Relaxed crystal structures

KBa8Ag7Te8F8 (I-4m2), relaxed in r2SCAN+rVV10:
{"group": "I-4m2", "cell": {"a": 9.12, "c": 19.479}, "sites": [["K", "2a", 0, 0, 0], ["Ag", "2b", 0, 0, 0.5], ["Ag", "4f", 0, 0.5, 0.0027], ["Ag", "8g", 0.2598, 0.2598, 0], ["Ba", "8i", 0.25, 0, 0.3199], ["Ba", "8i", 0.2505, 0, 0.8215], ["Te", "8i", 0.2491, 0, 0.5945], ["Te", "8i", 0.2661, 0, 0.0973], ["F", "2c", 0, 0.5, 0.25], ["F", "2d", 0, 0.5, 0.75], ["F", "4e", 0, 0, 0.2482], ["F", "8h", 0.247, 0.747, 0.25]]}

RbBa8Ag7Te8F8 (I-4m2), no spin, relaxed in r2SCAN+rVV10:
{"group": "I-4m2", "cell": {"a": 9.138, "c": 19.625}, "sites": [["Rb", "2a", 0, 0, 0], ["Ag", "2b", 0, 0, 0.5], ["Ag", "4f", 0, 0.5, 0.0023], ["Ag", "8g", 0.2631, 0.2631, 0], ["Ba", "8i", 0.249, 0, 0.3182], ["Ba", "8i", 0.251, 0, 0.8219], ["Te", "8i", 0.2494, 0, 0.5943], ["Te", "8i", 0.2721, 0, 0.0997], ["F", "2c", 0, 0.5, 0.25], ["F", "2d", 0, 0.5, 0.75], ["F", "4e", 0, 0, 0.247], ["F", "8h", 0.2452, 0.7452, 0.25]]}

Ba8Ag7InTe8F8 (I-4m2), relaxed in r2SCAN+rVV10:
{"group": "I-4m2", "cell": {"a": 9.096, "c": 19.501}, "sites": [["Ag", "2a", 0, 0, 0], ["Ag", "4f", 0, 0.5, 0.0017], ["Ag", "8g", 0.2488, 0.2488, 0], ["Ba", "8i", 0.2476, 0, 0.1813], ["Ba", "8i", 0.2517, 0, 0.6765], ["In", "2b", 0, 0, 0.5], ["Te", "8i", 0.2493, 0, 0.9075], ["Te", "8i", 0.2682, 0, 0.4007], ["F", "2c", 0, 0.5, 0.25], ["F", "2d", 0, 0.5, 0.75], ["F", "4e", 0, 0, 0.2533], ["F", "8h", 0.2456, 0.7456, 0.25]]}

Ba8Ag7PbTe8F8 (I-4m2), relaxed in r2SCAN+rVV10:
{"group": "I-4m2", "cell": {"a": 9.06, "c": 19.752}, "sites": [["Ag", "2a", 0, 0, 0], ["Ag", "4f", 0, 0.5, 0.0013], ["Ag", "8g", 0.2482, 0.2482, 0], ["Ba", "8i", 0.2454, 0, 0.8177], ["Ba", "8i", 0.2532, 0, 0.3237], ["Pb", "2b", 0, 0, 0.5], ["Te", "8i", 0.2505, 0, 0.0914], ["Te", "8i", 0.2671, 0, 0.6023], ["F", "2c", 0, 0.5, 0.25], ["F", "2d", 0, 0.5, 0.75], ["F", "4e", 0, 0, 0.2535], ["F", "8h", 0.2555, 0.7555, 0.25]]}

LiBa8Ag7Te8F8 (I-4m2), relaxed in r2SCAN+rVV10:
{"group": "I-4m2", "cell": {"a": 9.057, "c": 19.132}, "sites": [["Li", "2a", 0, 0, 0], ["Ag", "2b", 0, 0, 0.5], ["Ag", "4f", 0, 0.5, 0.0008], ["Ag", "8g", 0.2539, 0.2539, 0], ["Ba", "8i", 0.2492, 0, 0.822], ["Ba", "8i", 0.2522, 0, 0.3239], ["Te", "8i", 0.2456, 0, 0.0902], ["Te", "8i", 0.2494, 0, 0.5948], ["F", "2c", 0, 0.5, 0.25], ["F", "2d", 0, 0.5, 0.75], ["F", "4e", 0, 0, 0.2506], ["F", "8h", 0.2511, 0.7511, 0.25]]}

Ba8Ag7CuTe8F8 (I-4m2), relaxed in r2SCAN+rVV10:
{"group": "I-4m2", "cell": {"a": 9.052, "c": 18.988}, "sites": [["Ag", "2a", 0, 0, 0], ["Ag", "4f", 0, 0.5, 0.0009], ["Ag", "8g", 0.2445, 0.2445, 0], ["Ba", "8i", 0.2485, 0, 0.3224], ["Ba", "8i", 0.2524, 0, 0.8248], ["Cu", "2b", 0, 0, 0.5], ["Te", "8i", 0.2399, 0, 0.5884], ["Te", "8i", 0.25, 0, 0.0952], ["F", "2c", 0, 0.5, 0.25], ["F", "2d", 0, 0.5, 0.75], ["F", "4e", 0, 0, 0.2488], ["F", "8h", 0.2479, 0.7479, 0.25]]}

NaBa8Ag7Te8F8 (I-4m2), relaxed in r2SCAN+rVV10:
{"group": "I-4m2", "cell": {"a": 9.083, "c": 19.251}, "sites": [["Na", "2a", 0, 0, 0], ["Ag", "2b", 0, 0, 0.5], ["Ag", "4f", 0, 0.5, 0.0023], ["Ag", "8g", 0.2546, 0.2546, 0], ["Ba", "8i", 0.2499, 0, 0.822], ["Ba", "8i", 0.251, 0, 0.3223], ["Te", "8i", 0.249, 0, 0.5945], ["Te", "8i", 0.2549, 0, 0.0933], ["F", "2c", 0, 0.5, 0.25], ["F", "2d", 0, 0.5, 0.75], ["F", "4e", 0, 0, 0.2495], ["F", "8h", 0.2494, 0.7494, 0.25]]}

TlBa8Ag7Te8F8 (I-4m2), relaxed in r2SCAN+rVV10:
{"group": "I-4m2", "cell": {"a": 9.124, "c": 19.418}, "sites": [["Tl", "2a", 0, 0, 0], ["Ag", "2b", 0, 0, 0.5], ["Ag", "4f", 0, 0.5, 0.0022], ["Ag", "8g", 0.2546, 0.2546, 0], ["Ba", "8i", 0.2479, 0, 0.3188], ["Ba", "8i", 0.2513, 0, 0.8231], ["Te", "8i", 0.2491, 0, 0.5933], ["Te", "8i", 0.2695, 0, 0.0992], ["F", "2c", 0, 0.5, 0.25], ["F", "2d", 0, 0.5, 0.75], ["F", "4e", 0, 0, 0.2468], ["F", "8h", 0.2458, 0.7458, 0.25]]}

Ba8Ag7SnTe8F8 (F222), relaxed in r2SCAN+rVV10:
{"group": "F222", "cell": {"a": 12.643, "b": 12.963, "c": 19.749}, "sites": [["Ag", "4a", 0, 0, 0], ["Ag", "8e", 0.2582, 0, 0], ["Ag", "8f", 0, 0.2446, 0], ["Ag", "8h", 0.25, 0.25, 0.501], ["Ba", "16k", 0.1228, 0.1226, 0.8181], ["Ba", "16k", 0.127, 0.1265, 0.3237], ["Sn", "4b", 0, 0, 0.5], ["Te", "16k", 0.125, 0.1403, 0.6014], ["Te", "16k", 0.1284, 0.1219, 0.0909], ["F", "4c", 0.25, 0.25, 0.25], ["F", "4d", 0.25, 0.25, 0.75], ["F", "8g", 0, 0, 0.2533], ["F", "8i", 0.25, 0.0034, 0.25], ["F", "8j", 0.0069, 0.25, 0.25]]}
